Relaxed structures: R-3m PtCoO2(01-12) on P6/mmm AlB2(10-11)

3 cells of PtCoO2(01-12) on 4 of AlB2(10-11), with [01-1-1] along [1-210]; the film is strained by −1.4% and −2.9% in the plane and +2.1% along its normal. The learned potential PET-MAD placed the film on the substrate, for up to three pairs of terminations. DFT then relaxed up to 6 Å on each side of the interface, with the rest of the substrate held and the rest of the film rigid, and the same atoms of each slab alone.

The interface (24 Al, 48 B, 15 Co, 30 O and 15 Pt atoms), relaxed in r2SCAN+rVV10:
132
Lattice="-5.9766 0 0 0 -8.332 0 0 0 35.84" pbc="T T F"
B -2.991 -6.354 6.534
B -0.003 -6.354 6.534
B -4.485 -2.188 6.534
B -1.497 -2.188 6.534
Al -4.488 -8.024 6.677
Al -1.5 -8.024 6.677
Al -2.994 -3.858 6.677
Al -0.006 -3.858 6.677
B -4.485 -5.745 7.046
B -1.496 -5.745 7.046
B -2.991 -1.579 7.046
B -0.002 -1.579 7.046
B -4.48 -4.662 8.424
B -1.491 -4.662 8.424
B -5.974 -0.496 8.424
B -2.985 -0.496 8.424
Al -2.988 -6.438 8.763
Al 0 -6.438 8.763
Al -4.482 -2.272 8.763
Al -1.494 -2.272 8.763
B -4.48 -8.277 9.072
B -1.492 -8.277 9.072
B -5.974 -4.111 9.072
B -2.986 -4.111 9.072
B -4.481 -7.176 10.411
B -1.493 -7.176 10.411
B -5.976 -3.01 10.411
B -2.987 -3.01 10.411
Al -4.482 -4.823 10.756
Al -1.494 -4.823 10.756
Al -2.988 -0.657 10.756
Al 0 -0.657 10.756
B -2.988 -6.638 11.094
B 0 -6.638 11.094
B -4.482 -2.472 11.094
B -1.494 -2.472 11.094
B -2.988 -5.566 12.446
B 0 -5.566 12.446
B -4.482 -1.4 12.446
B -1.494 -1.4 12.446
Al -4.497 -7.38 12.762
Al -1.514 -7.375 12.766
Al -5.961 -3.184 12.774
Al -2.973 -3.204 12.761
B -4.487 -5.005 13.095
B -1.478 -5.006 13.092
B -2.991 -0.851 13.089
B -0.009 -0.845 13.101
B -3.015 -8.102 14.409
B -0.042 -8.1 14.445
B -4.458 -3.918 14.43
B -1.45 -3.911 14.415
Al -3.034 -5.746 14.785
Al -0.045 -5.731 14.794
Al -4.439 -1.579 14.849
Al -1.46 -1.55 14.812
B -4.508 -7.57 15.077
B -1.559 -7.544 15.126
B -2.944 -3.396 15.067
B -5.935 -3.346 15.12
B -4.564 -6.453 16.389
B -1.599 -6.393 16.427
B -2.869 -2.33 16.401
B -5.852 -2.352 16.619
Al -1.497 -4.188 16.793
Al -5.884 -8.275 16.861
Al -3.064 -8.194 16.931
Al -4.532 -4.183 16.907
B -0.052 -5.913 17.041
B -3.155 -5.933 17.161
B -4.292 -1.8 17.179
B -1.42 -1.849 17.155
O -1.532 -4.307 18.596
O -1.576 -1.586 18.593
O -1.527 -7.214 18.706
Co -0.441 -5.763 19.096
Pt -3.427 -4.385 19.184
Co -0.418 -2.955 19.194
Co -0.422 -0.196 19.185
Pt -3.394 -7.167 19.285
Pt -3.499 -1.585 19.255
O -5.325 -7.134 19.786
O -5.323 -4.388 19.769
O -5.346 -1.584 19.84
O -1.005 -5.767 21.046
O -1.005 -3.003 21.017
O -1.018 -0.221 21.105
Co -5.881 -7.154 21.609
Co -5.873 -4.392 21.6
Pt -2.891 -3.006 21.593
Co -5.887 -1.605 21.633
Pt -2.863 -5.764 21.682
Pt -2.88 -0.224 21.686
O -4.766 -5.768 22.21
O -4.768 -3 22.197
O -4.781 -0.221 22.212
O -0.438 -7.163 23.437
O -0.44 -4.386 23.428
O -0.441 -1.614 23.446
Pt -2.321 -7.164 24.019
Co -5.309 -5.775 24.017
Pt -2.321 -4.387 24.019
Co -5.309 -2.998 24.017
Pt -2.321 -1.609 24.019
Co -5.309 -0.221 24.017
O -4.202 -7.164 24.591
O -4.202 -4.387 24.591
O -4.202 -1.61 24.591
O -5.852 -5.774 25.816
O -5.852 -2.997 25.816
O -5.852 -0.219 25.816
Co -4.755 -7.163 26.412
Pt -1.764 -5.775 26.369
Co -4.755 -4.386 26.412
Pt -1.764 -2.997 26.369
Co -4.755 -1.608 26.412
Pt -1.764 -0.22 26.369
O -3.648 -5.774 26.977
O -3.648 -2.996 26.977
O -3.648 -0.219 26.977
O -5.292 -7.161 28.231
O -5.292 -4.384 28.231
O -5.292 -1.607 28.231
Pt -1.231 -7.159 28.729
Pt -1.231 -4.382 28.729
Pt -1.231 -1.604 28.729
Co -4.111 -5.773 28.777
Co -4.111 -2.996 28.777
Co -4.111 -0.218 28.777
O -3.072 -7.162 29.362
O -3.072 -4.385 29.362
O -3.072 -1.607 29.362

The strained slab of R-3m PtCoO2(01-12) alone (15 Co, 30 O and 15 Pt atoms), relaxed in r2SCAN+rVV10:
60
Lattice="-5.9766 0 0 0 -8.332 0 0 0 24" pbc="T T F"
O -1.584 -7.219 6.639
O -1.584 -4.442 6.639
O -1.584 -1.664 6.639
Co -0.549 -5.83 7.221
Co -0.549 -3.053 7.221
Co -0.549 -0.275 7.221
Pt -3.43 -7.218 7.271
Pt -3.43 -4.441 7.271
Pt -3.43 -1.664 7.271
O -5.352 -7.219 7.776
O -5.352 -4.442 7.776
O -5.352 -1.664 7.776
O -0.999 -5.83 9.035
O -0.999 -3.053 9.035
O -0.999 -0.275 9.035
Co -5.866 -7.218 9.592
Pt -2.874 -5.83 9.625
Co -5.866 -4.441 9.592
Pt -2.874 -3.053 9.625
Co -5.866 -1.664 9.592
Pt -2.874 -0.275 9.625
O -4.758 -5.83 10.186
O -4.758 -3.053 10.186
O -4.758 -0.275 10.186
O -0.426 -7.218 11.423
O -0.426 -4.441 11.423
O -0.426 -1.664 11.423
Pt -2.307 -7.218 12.002
Co -5.294 -5.83 12
Pt -2.307 -4.441 12.002
Co -5.294 -3.052 12
Pt -2.307 -1.663 12.002
Co -5.294 -0.275 12
O -4.188 -7.218 12.574
O -4.188 -4.441 12.574
O -4.188 -1.664 12.574
O -5.838 -5.828 13.799
O -5.838 -3.051 13.799
O -5.838 -0.273 13.799
Co -4.74 -7.217 14.394
Pt -1.75 -5.829 14.352
Co -4.74 -4.44 14.394
Pt -1.75 -3.051 14.352
Co -4.74 -1.662 14.394
Pt -1.75 -0.274 14.352
O -3.634 -5.828 14.96
O -3.634 -3.05 14.96
O -3.634 -0.273 14.96
O -5.277 -7.215 16.214
O -5.277 -4.438 16.214
O -5.277 -1.661 16.214
Pt -1.216 -7.213 16.711
Pt -1.216 -4.436 16.711
Pt -1.216 -1.658 16.711
Co -4.097 -5.827 16.76
Co -4.097 -3.05 16.76
Co -4.097 -0.273 16.76
O -3.057 -7.216 17.345
O -3.057 -4.439 17.345
O -3.057 -1.661 17.345
